Relaxed surfaces of TaW30N48 (P-31m)

Miller indices refer to the conventional cell with roughly a = 10.0 Å, c = 10.0 Å. A slab's termination, or an adsorbate's site, needn't be the most stable one. Unless it was free, the lattice is the bulk crystal's, which may come from another functional.

A (0001) slab (96 N, 2 Ta and 60 W atoms, net moment 1.4 μB), relaxed in r2SCAN with the first 83 atoms held:
158
Lattice="10.0004 0 0 -5.0002 8.6606 0 0 0 34.9889" pbc="T T F"
Ta 0 0 12.472
W 5 0 12.472
W -2.5 4.33 12.472
W 2.5 4.33 12.472
N 6.608 0 13.736
N 4.2 1.397 13.714
N 1.696 2.938 13.736
N 6.691 2.938 13.714
N -0.89 4.335 13.714
N 4.11 4.325 13.714
N -3.304 5.723 13.736
N 1.691 5.722 13.714
N -0.801 7.264 13.714
N 1.615 0 13.752
N -0.808 1.399 13.752
N 4.193 7.262 13.752
W 3.268 0 14.99
W 5.861 1.495 14.984
W -1.634 2.83 14.99
W 3.364 2.837 14.984
W 0.775 4.332 14.984
W 5.775 4.329 14.984
W -1.636 5.823 14.984
W 3.366 5.831 14.99
W 0.861 7.166 14.984
W 8.298 0 15.056
W 0.851 1.474 15.056
W -4.149 7.187 15.056
N 1.668 0 16.166
N -0.834 1.444 16.166
N 4.208 1.399 16.248
N 6.685 2.944 16.248
N -0.892 4.344 16.248
N 4.108 4.317 16.248
N 1.685 5.716 16.248
N 4.166 7.216 16.166
N -0.792 7.261 16.248
N 6.598 0 16.268
N 1.701 2.946 16.268
N -3.299 5.714 16.268
W 5 0 17.494
W -2.5 4.33 17.494
W 2.5 4.33 17.494
N 3.402 0 18.721
N 5.793 1.399 18.741
N -1.701 2.946 18.721
N 3.316 2.944 18.741
N 0.892 4.344 18.741
N 5.892 4.317 18.741
N -1.685 5.716 18.741
N 3.299 5.714 18.721
N 0.792 7.261 18.741
N 8.333 0 18.823
N 0.834 1.444 18.823
N -4.166 7.216 18.823
W 1.702 0 19.933
W -0.851 1.474 19.933
W 4.149 7.187 19.933
W 6.733 0 19.999
W 4.139 1.495 20.005
W 1.634 2.83 19.999
W 6.636 2.837 20.005
W -0.775 4.332 20.005
W 4.225 4.329 20.005
W -3.366 5.831 19.999
W 1.636 5.823 20.005
W -0.861 7.166 20.005
N 8.385 0 21.237
N 0.808 1.399 21.237
N -4.193 7.262 21.237
N 3.392 0 21.253
N 5.801 1.397 21.275
N -1.696 2.938 21.253
N 3.309 2.938 21.275
N 0.89 4.335 21.275
N 5.89 4.325 21.275
N -1.691 5.722 21.275
N 3.304 5.723 21.253
N 0.801 7.264 21.275
Ta 0 0 22.517
W 5 0 22.517
W -2.5 4.33 22.517
W 2.5 4.33 22.517
W 5.008 0 7.777
N 3.35 0 8.594
N 5.826 1.44 8.607
N 0.825 7.221 8.607
N 8.352 0 8.761
N 0.84 1.422 8.76
N 3.323 2.905 8.808
N 8.294 2.913 8.804
N 5.846 4.306 8.81
N 0.846 4.355 8.81
N 3.294 5.747 8.804
N -1.678 5.756 8.808
N -4.161 7.239 8.76
W 1.685 0 9.902
W 9.132 1.471 9.857
W 1.647 2.836 9.882
W 6.65 2.866 9.949
W -0.794 4.348 9.897
W 4.206 4.312 9.897
W -3.353 5.825 9.882
W 1.65 5.795 9.949
W 4.132 7.19 9.857
W 6.736 0 9.978
W 4.134 1.498 9.989
W -0.866 7.162 9.989
N 3.386 0 11.218
N 8.377 0 11.188
N 0.799 1.385 11.167
N 5.808 1.392 11.225
N -1.71 2.961 11.226
N 0.915 4.326 11.233
N 5.915 4.334 11.233
N 3.29 5.699 11.226
N -4.201 7.275 11.167
N 0.808 7.268 11.225
N 3.295 2.932 11.25
N -1.705 5.728 11.25
N 1.605 0 23.834
N 6.587 0 23.78
N -0.799 1.401 23.818
N 4.201 1.386 23.763
N 1.696 2.939 23.804
N 6.699 2.938 23.797
N -0.888 4.325 23.779
N 4.112 4.336 23.779
N 1.699 5.723 23.797
N 6.696 5.722 23.804
N -0.799 7.275 23.763
N 4.201 7.26 23.818
W -1.614 2.809 25.034
W 3.385 2.817 25.024
W 0.79 4.331 25.031
W 5.79 4.33 25.031
W -1.616 5.844 25.024
W 3.386 5.852 25.034
W 3.286 0 25.121
W 8.297 0 25.138
W 0.838 1.454 25.12
W 5.839 1.455 25.082
W 0.839 7.205 25.082
W 5.839 7.207 25.12
N 6.633 0 26.226
N 4.187 1.448 26.221
N -0.813 7.212 26.221
N 1.653 0 26.262
N -0.819 1.448 26.262
N 4.181 7.213 26.262
N 1.691 2.902 26.419
N 6.68 2.893 26.409
N -0.817 4.333 26.386
N 4.184 4.327 26.386
N -3.309 5.759 26.419
N 1.68 5.767 26.409
W -2.469 4.322 27.233
W 2.531 4.339 27.233

A (0001) slab (96 N, 2 Ta and 60 W atoms, net moment 6.8 μB), relaxed in r2SCAN with the first 79 atoms held:
158
Lattice="10.0004 0 0 -5.0002 8.6606 0 0 0 33.7624" pbc="T T F"
Ta 0 0 12.472
W 5 0 12.472
W -2.5 4.33 12.472
W 2.5 4.33 12.472
N 6.608 0 13.736
N 4.2 1.397 13.714
N 1.696 2.938 13.736
N 6.691 2.938 13.714
N -0.89 4.335 13.714
N 4.11 4.325 13.714
N -3.304 5.723 13.736
N 1.691 5.722 13.714
N -0.801 7.264 13.714
N 1.615 0 13.752
N -0.808 1.399 13.752
N 4.193 7.262 13.752
W 3.268 0 14.99
W 5.861 1.495 14.984
W -1.634 2.83 14.99
W 3.364 2.837 14.984
W 0.775 4.332 14.984
W 5.775 4.329 14.984
W -1.636 5.823 14.984
W 3.366 5.831 14.99
W 0.861 7.166 14.984
W 8.298 0 15.056
W 0.851 1.474 15.056
W -4.149 7.187 15.056
N 1.668 0 16.166
N -0.834 1.444 16.166
N 4.208 1.399 16.248
N 6.685 2.944 16.248
N -0.892 4.344 16.248
N 4.108 4.317 16.248
N 1.685 5.716 16.248
N 4.166 7.216 16.166
N -0.792 7.261 16.248
N 6.598 0 16.268
N 1.701 2.946 16.268
N -3.299 5.714 16.268
W 5 0 17.494
W -2.5 4.33 17.494
W 2.5 4.33 17.494
N 3.402 0 18.721
N 5.793 1.399 18.741
N -1.701 2.946 18.721
N 3.316 2.944 18.741
N 0.892 4.344 18.741
N 5.892 4.317 18.741
N -1.685 5.716 18.741
N 3.299 5.714 18.721
N 0.792 7.261 18.741
N 8.333 0 18.823
N 0.834 1.444 18.823
N -4.166 7.216 18.823
W 1.702 0 19.933
W -0.851 1.474 19.933
W 4.149 7.187 19.933
W 6.733 0 19.999
W 4.139 1.495 20.005
W 1.634 2.83 19.999
W 6.636 2.837 20.005
W -0.775 4.332 20.005
W 4.225 4.329 20.005
W -3.366 5.831 19.999
W 1.636 5.823 20.005
W -0.861 7.166 20.005
N 8.385 0 21.237
N 0.808 1.399 21.237
N -4.193 7.262 21.237
N 3.392 0 21.253
N 5.801 1.397 21.275
N -1.696 2.938 21.253
N 3.309 2.938 21.275
N 0.89 4.335 21.275
N 5.89 4.325 21.275
N -1.691 5.722 21.275
N 3.304 5.723 21.253
N 0.801 7.264 21.275
W 5.032 0 7.702
W 2.484 4.302 7.702
W -2.516 4.358 7.702
N 3.362 0 8.533
N -1.681 2.912 8.533
N 3.319 5.749 8.533
N 5.836 1.449 8.58
N 3.337 2.882 8.58
N 0.827 4.331 8.58
N 5.827 4.33 8.58
N -1.663 5.779 8.58
N 0.836 7.211 8.58
N 8.321 0 8.672
N 0.84 1.455 8.672
N -4.16 7.206 8.672
W 1.655 0 9.818
W -0.828 1.434 9.818
W 4.172 7.227 9.818
W 6.747 0 9.929
W 4.137 1.49 9.92
W 1.627 2.818 9.929
W 6.641 2.838 9.92
W -0.778 4.328 9.92
W 4.222 4.333 9.92
W -3.373 5.843 9.929
W 1.641 5.823 9.92
W -0.863 7.17 9.92
N 3.391 0 11.143
N 8.392 0 11.136
N 0.804 1.393 11.136
N -1.696 2.937 11.143
N 3.304 5.724 11.143
N -4.196 7.268 11.136
N 5.799 1.392 11.184
N 3.306 2.943 11.184
N 0.895 4.334 11.184
N 5.896 4.326 11.184
N -1.694 5.718 11.184
N 0.799 7.269 11.184
Ta 0 0 22.522
W 4.992 0 22.561
W -2.496 4.323 22.561
W 2.504 4.337 22.561
N 1.605 0 23.831
N 6.591 0 23.765
N -0.803 1.39 23.831
N 4.193 1.38 23.756
N 6.709 2.941 23.756
N 1.705 2.952 23.765
N -0.902 4.321 23.756
N 4.099 4.339 23.756
N -3.296 5.708 23.765
N 1.709 5.719 23.756
N -0.807 7.281 23.756
N 4.198 7.271 23.831
W 3.278 0 25.099
W 8.291 0 25.137
W 0.855 1.48 25.137
W 5.85 1.484 25.084
W -1.639 2.839 25.099
W 3.36 2.852 25.084
W 0.79 4.336 25.084
W 5.79 4.325 25.084
W -1.64 5.809 25.084
W 3.361 5.822 25.099
W -4.145 7.18 25.137
W 0.85 7.177 25.084
N 1.629 0 26.235
N 6.604 0 26.187
N -0.815 1.411 26.235
N 4.176 1.418 26.18
N 1.698 2.942 26.187
N 6.684 2.908 26.18
N -0.86 4.326 26.18
N 4.14 4.335 26.18
N -3.302 5.719 26.187
N 1.684 5.753 26.18
N -0.824 7.242 26.18
N 4.186 7.25 26.235

A (10-11) slab (96 N, 2 Ta and 60 W atoms), relaxed in r2SCAN with the first 60 atoms held:
158
Lattice="10.0004 0 0 5.0002 13.2626 0 0 0 28.0244" pbc="T T F"
W 10.851 4.798 11.66
N 1.696 2.842 11.906
N 6.691 2.825 11.893
N 5.793 9.465 11.89
N 10.834 9.556 11.909
W 2.5 0.976 12.136
W 7.5 0.976 12.136
W 5 7.607 12.136
N 4.208 5.75 12.382
N 9.167 5.658 12.362
N 8.304 12.372 12.365
N 13.31 12.389 12.379
W 3.364 3.853 12.645
W 8.367 3.863 12.643
W 9.149 10.416 12.612
W 4.139 10.485 12.643
N 4.11 1.92 12.943
N 3.402 8.536 12.937
N 9.11 1.913 12.95
N 8.333 8.613 13.003
N 5.801 11.382 13.546
N 10.808 11.355 13.52
N 6.685 4.741 13.552
N 11.702 4.754 13.566
W 11.702 9.454 13.728
W 5.775 2.879 13.774
W 10.776 2.877 13.777
W 6.733 9.504 13.771
N 1.691 1.008 14.001
N 6.696 1.023 14.015
N 5.793 7.637 14.009
N 10.834 7.67 14.097
N 4.108 3.844 14.591
N 9.108 3.827 14.611
N 8.385 10.442 14.58
N 13.393 10.454 14.59
W 9.149 8.491 14.844
W 3.366 1.903 14.916
W 8.364 1.903 14.906
W 4.139 8.533 14.907
N 4.193 0.03 15.191
N 9.2 0.001 15.168
N 3.316 6.628 15.179
N 8.299 6.612 15.168
W 2.5 4.779 15.415
W 7.5 4.779 15.415
W 5 11.411 15.415
Ta 10 11.411 15.415
N 10.808 9.528 15.639
N 1.685 2.931 15.651
N 6.701 2.947 15.662
N 5.801 9.558 15.662
W 0.861 1.026 15.923
W 6.636 7.656 15.924
W 11.634 7.656 15.914
W 5.851 1.068 15.986
N 5.892 5.732 16.219
N 10.893 5.715 16.239
N 6.608 12.368 16.24
N 11.616 12.38 16.251
N 0.759 0.161 7.582
N 5.75 0.231 7.591
N 8.928 2.694 7.642
N 3.952 2.772 7.759
N 8.753 9.474 7.834
N 3.87 9.466 7.877
W 4.261 0.965 8.301
W 9.283 0.992 8.263
W 3.458 7.775 8.535
N 4.292 5.822 8.563
N 9.307 5.851 8.607
W 8.401 7.749 8.58
N 8.242 12.323 8.555
N 13.231 12.288 8.575
N 11.673 8.511 8.916
W 7.581 10.423 8.94
W 5.062 3.589 9.039
Ta 10.007 3.681 8.971
N 6.65 8.513 8.997
W 12.592 10.383 8.982
W 6.618 0.035 9.384
W 1.596 0.06 9.376
N 5.748 1.937 9.394
N 10.706 1.911 9.359
W 5.883 6.762 9.526
N 6.647 4.799 9.644
W 10.888 6.812 9.638
N 5.87 11.374 9.636
N 10.885 11.37 9.634
N 11.634 4.829 9.652
N 8.252 0.932 10.23
N 3.258 0.951 10.241
N 9.165 7.744 10.243
N 4.159 7.702 10.302
W 3.318 5.732 10.46
W 8.33 5.77 10.537
W 9.196 12.342 10.455
W 14.211 12.341 10.466
N 4.191 3.856 10.723
N 9.178 3.872 10.724
N 8.298 10.429 10.684
N 13.31 10.442 10.711
N 0.874 0.02 11.336
N 5.873 0.017 11.328
N 11.661 6.624 11.329
N 6.65 6.669 11.406
W 5.886 4.739 11.628
W 6.629 11.369 11.606
W 11.62 11.36 11.629
N 4.168 1.92 16.746
N 9.174 1.932 16.824
N 8.327 8.532 16.832
N 3.332 8.526 16.852
W 3.315 0.13 17.096
W 8.256 0.057 17.067
W 4.235 6.671 17.057
W 9.224 6.688 17.051
N 8.329 4.805 17.243
N 3.331 4.776 17.284
N 9.151 11.477 17.301
N 14.182 11.451 17.264
N 1.644 1.021 17.949
N 6.652 0.955 17.9
N 5.888 7.622 17.898
N 10.9 7.594 17.911
W 6.646 5.705 18.138
W 11.636 5.659 18.183
W 5.838 12.33 18.185
W 10.817 12.404 18.186
N 5.759 3.741 18.298
N 10.782 3.751 18.268
N 6.662 10.342 18.342
N 11.676 10.361 18.372
W 10.018 1.868 18.594
W 7.497 8.473 18.747
W 12.497 8.441 18.751
N 9.185 0.093 19.039
N 3.365 6.634 19.025
N 8.324 6.688 19.019
N 9.153 13.251 18.99
W 4.153 4.722 19.141
W 9.057 4.745 19.095
W 8.334 11.522 19.159
W 13.295 11.553 19.173
N 4.049 9.704 19.538
N 9.068 9.686 19.577
N 8.624 2.936 19.738
W 6.734 3.66 19.865
W 1.566 3.728 20.072
N 10.695 5.417 20.124
W 5.769 10.231 20.061
W 10.806 10.212 20.079
N 5.858 5.308 20.183
N 6.661 11.985 20.164
N 3.397 3.464 20.338
N 11.821 11.867 20.362
N 6.737 8.732 20.491
N 11.747 8.688 20.494
